Relaxed structures from a DFT study of SiH3 adsorbed on Si-terminated CoSi2(111) precovered with 16.1 Si per nm²

They can include metastable forms and reference structures, such as a clean host or a free molecule. Learned potentials proposed many of the starting structures, and made any amorphous part.

A slab (Co36H3Si91), relaxed in rev-vdW-DF2 with the first 54 atoms held:
130
Lattice="11.3475 0 0 -5.6737 9.8272 0 0 0 30" pbc="T T F"
Si 0 2.184 6
Si 3.783 2.184 6
Si 7.565 2.184 6
Si -1.891 5.46 6
Si 1.891 5.46 6
Si 5.674 5.46 6
Si -3.782 8.735 6
Si 0 8.735 6
Si 3.783 8.735 6
Co 1.891 1.092 6.772
Co 5.674 1.092 6.772
Co 9.456 1.092 6.772
Co 0 4.368 6.772
Co 3.783 4.368 6.772
Co 7.565 4.368 6.772
Co -1.891 7.643 6.772
Co 1.891 7.643 6.772
Co 5.674 7.643 6.772
Si 0 0 7.544
Si 3.783 0 7.544
Si 7.565 0 7.544
Si -1.891 3.276 7.544
Si 1.891 3.276 7.544
Si 5.674 3.276 7.544
Si -3.783 6.552 7.544
Si 0 6.552 7.544
Si 3.783 6.552 7.544
Si 1.891 1.092 9.088
Si 5.674 1.092 9.088
Si 9.456 1.092 9.088
Si 0 4.368 9.088
Si 3.783 4.368 9.088
Si 7.565 4.368 9.088
Si -1.891 7.643 9.088
Si 1.891 7.643 9.088
Si 5.674 7.643 9.088
Co 0 0 9.861
Co 3.783 0 9.861
Co 7.565 0 9.861
Co -1.891 3.276 9.861
Co 1.891 3.276 9.861
Co 5.674 3.276 9.861
Co -3.783 6.552 9.861
Co 0 6.552 9.861
Co 3.783 6.552 9.861
Si 0 2.184 10.633
Si 3.783 2.184 10.633
Si 7.565 2.184 10.633
Si -1.891 5.46 10.633
Si 1.891 5.46 10.633
Si 5.674 5.46 10.633
Si -3.782 8.735 10.633
Si 0 8.735 10.633
Si 3.783 8.735 10.633
Si -1.861 3.259 12.183
Si 1.925 3.256 12.188
Si 5.708 3.258 12.184
Si -3.751 6.533 12.186
Si 0.03 6.534 12.183
Si 3.816 6.534 12.184
Si -5.641 9.807 12.184
Si -1.859 9.807 12.184
Si 1.923 9.809 12.182
Co 0.029 2.168 12.941
Co 3.812 2.167 12.943
Co 7.593 2.168 12.947
Co 1.919 5.443 12.941
Co 0.027 8.718 12.947
Co 3.811 8.719 12.946
Co -1.864 5.444 12.951
Co 5.701 5.443 12.952
Co -3.755 8.72 12.952
Si 1.914 1.076 13.711
Si 5.701 1.076 13.706
Si 9.475 1.077 13.705
Si 0.018 4.357 13.709
Si 3.808 4.356 13.711
Si 7.587 4.355 13.715
Si -1.869 7.631 13.715
Si 1.914 7.635 13.705
Si 5.696 7.63 13.715
Si 0.001 2.156 15.229
Si 3.829 2.157 15.231
Si 7.589 2.171 15.248
Si 1.916 5.473 15.229
Si 0.023 8.721 15.248
Si 3.806 8.722 15.248
Si -1.87 5.448 15.253
Si 5.699 5.447 15.254
Si -3.759 8.72 15.254
Co 1.914 1.085 16.066
Co 5.697 1.078 16.053
Co 9.478 1.079 16.053
Co 0.026 4.353 16.061
Co 3.8 4.352 16.066
Co 7.587 4.353 16.06
Co -1.868 7.632 16.06
Co 1.914 7.631 16.053
Co 5.694 7.632 16.059
Si 1.909 3.265 16.561
Si -1.872 3.262 16.783
Si 5.694 3.262 16.784
Si -3.763 6.54 16.786
Si 0.021 6.542 16.782
Si 3.801 6.542 16.784
Si -5.657 9.816 16.784
Si -1.869 9.817 16.784
Si 1.912 9.815 16.777
Si 1.914 1.064 18.386
Si 5.7 1.077 18.376
Si 9.476 1.077 18.375
Si 0.015 4.359 18.382
Si 3.819 4.362 18.387
Si 7.589 4.356 18.386
Si -1.869 7.629 18.386
Si 1.915 7.633 18.375
Si 5.698 7.629 18.386
Si 1.917 3.261 19.339
Si -1.875 3.257 19.419
Si 5.706 3.258 19.421
Si -3.76 6.539 19.425
Si 0.024 6.547 19.418
Si 3.805 6.547 19.42
Si -5.659 9.81 19.42
Si -1.86 9.809 19.421
Si 1.915 9.814 19.419
Si 1.908 3.265 21.698
H 1.867 1.853 22.181
H 3.149 3.94 22.182
H 0.701 4.006 22.171

A slab (Co36H3Si91), relaxed in rev-vdW-DF2 with the first 54 atoms held:
130
Lattice="11.3475 0 0 -5.6737 9.8272 0 0 0 30" pbc="T T F"
Si 0 2.184 6
Si 3.783 2.184 6
Si 7.565 2.184 6
Si -1.891 5.46 6
Si 1.891 5.46 6
Si 5.674 5.46 6
Si -3.782 8.735 6
Si 0 8.735 6
Si 3.783 8.735 6
Co 1.891 1.092 6.772
Co 5.674 1.092 6.772
Co 9.456 1.092 6.772
Co 0 4.368 6.772
Co 3.783 4.368 6.772
Co 7.565 4.368 6.772
Co -1.891 7.643 6.772
Co 1.891 7.643 6.772
Co 5.674 7.643 6.772
Si 0 0 7.544
Si 3.783 0 7.544
Si 7.565 0 7.544
Si -1.891 3.276 7.544
Si 1.891 3.276 7.544
Si 5.674 3.276 7.544
Si -3.783 6.552 7.544
Si 0 6.552 7.544
Si 3.783 6.552 7.544
Si 1.891 1.092 9.088
Si 5.674 1.092 9.088
Si 9.456 1.092 9.088
Si 0 4.368 9.088
Si 3.783 4.368 9.088
Si 7.565 4.368 9.088
Si -1.891 7.643 9.088
Si 1.891 7.643 9.088
Si 5.674 7.643 9.088
Co 0 0 9.861
Co 3.783 0 9.861
Co 7.565 0 9.861
Co -1.891 3.276 9.861
Co 1.891 3.276 9.861
Co 5.674 3.276 9.861
Co -3.783 6.552 9.861
Co 0 6.552 9.861
Co 3.783 6.552 9.861
Si 0 2.184 10.633
Si 3.783 2.184 10.633
Si 7.565 2.184 10.633
Si -1.891 5.46 10.633
Si 1.891 5.46 10.633
Si 5.674 5.46 10.633
Si -3.782 8.735 10.633
Si 0 8.735 10.633
Si 3.783 8.735 10.633
Si -1.86 3.258 12.186
Si 1.921 3.258 12.183
Si 5.707 3.258 12.184
Si -3.75 6.531 12.184
Si 0.032 6.531 12.184
Si 3.814 6.533 12.182
Si -5.643 9.81 12.183
Si -1.858 9.808 12.188
Si 1.925 9.81 12.184
Co 3.811 2.167 12.941
Co 1.919 5.443 12.947
Co 5.702 5.443 12.946
Co -3.754 8.719 12.941
Co 0.029 8.719 12.943
Co 3.811 8.72 12.947
Co 0.027 2.168 12.951
Co 7.592 2.168 12.952
Co -1.864 5.444 12.952
Si 1.909 1.081 13.709
Si 5.699 1.081 13.711
Si 9.478 1.079 13.715
Si 0.022 4.355 13.715
Si 3.805 4.359 13.705
Si 7.587 4.355 13.715
Si -1.869 7.627 13.711
Si 1.918 7.628 13.706
Si 5.692 7.628 13.705
Si 3.807 2.197 15.229
Si 1.915 5.446 15.248
Si 5.697 5.446 15.248
Si -3.781 8.707 15.229
Si 0.046 8.708 15.231
Si 3.806 8.722 15.249
Si 0.021 2.172 15.253
Si 7.59 2.171 15.254
Si -1.868 5.444 15.254
Co 1.917 1.077 16.061
Co 5.691 1.076 16.066
Co 9.478 1.077 16.06
Co 0.023 4.356 16.06
Co 3.805 4.355 16.053
Co 7.585 4.356 16.059
Co -1.869 7.637 16.066
Co 1.914 7.63 16.053
Co 5.696 7.63 16.053
Si -1.873 9.817 16.561
Si -1.872 3.264 16.786
Si 1.913 3.266 16.783
Si 5.692 3.267 16.784
Si -3.766 6.54 16.784
Si 0.022 6.541 16.784
Si 3.803 6.54 16.777
Si -5.655 9.813 16.783
Si 1.912 9.813 16.785
Si 1.907 1.083 18.382
Si 5.71 1.086 18.386
Si 9.48 1.08 18.386
Si 0.022 4.352 18.386
Si 3.806 4.357 18.375
Si 7.589 4.353 18.386
Si -1.868 7.614 18.386
Si 1.918 7.628 18.376
Si 5.694 7.628 18.375
Si -1.865 9.812 19.339
Si -1.868 3.262 19.425
Si 1.916 3.27 19.418
Si 5.696 3.271 19.42
Si -3.768 6.534 19.42
Si 0.032 6.532 19.421
Si 3.806 6.537 19.419
Si -5.657 9.808 19.418
Si 1.924 9.809 19.421
Si -1.875 9.818 21.697
H 2.585 0.72 22.169
H 5.033 0.678 22.181
H -1.901 8.406 22.182
